Relaxed crystal structures

PbGe(AsO4)2 (C2/m), relaxed in r2SCAN:
{"group": "C2/m", "cell": {"a": 8.014, "b": 5.342, "c": 7.473, "beta": 93.84}, "sites": [["Pb", "2a", 0, 0, 0], ["Ge", "2c", 0, 0, 0.5], ["As", "4i", 0.3682, 0, 0.7043], ["O", "4i", 0.2298, 0, 0.525], ["O", "4i", 0.3065, 0, 0.9114], ["O", "8j", 0.0066, 0.2423, 0.3138]]}

GeB4O7 (P1), relaxed in r2SCAN:
{"group": "P1", "cell": {"a": 6.268, "b": 4.213, "c": 4.48, "alpha": 91.15, "beta": 67.26, "gamma": 109.97}, "sites": [["Ge", "1a", 0.49, 0.04, 0.96], ["B", "1a", 0.2528, 0.3814, 0.8159], ["B", "1a", 0.7529, 0.631, 0.4214], ["B", "1a", 0.0109, 0.7401, 0.7937], ["B", "1a", 0.9987, 0.2274, 0.4523], ["O", "1a", 0.2425, 0.711, 0.7717], ["O", "1a", 0.7662, 0.9697, 0.4976], ["O", "1a", 0.1995, 0.2636, 0.1458], ["O", "1a", 0.8036, 0.5891, 0.0904], ["O", "1a", 0.9513, 0.5579, 0.5229], ["O", "1a", 0.0734, 0.1231, 0.7074], ["O", "1a", 0.5092, 0.3815, 0.6442]]}

Be5GeO4N2 (P-4m2), relaxed in r2SCAN:
{"group": "P-4m2", "cell": {"a": 2.82, "c": 11.56}, "sites": [["Ge", "1a", 0, 0, 0], ["N", "2g", 0, 0.5, 0.0999], ["Be", "2f", 0.5, 0.5, 0.1866], ["O", "2g", 0, 0.5, 0.7347], ["Be", "2e", 0, 0, 0.3436], ["O", "2g", 0, 0.5, 0.4218], ["Be", "1c", 0.5, 0.5, 0.5]]}
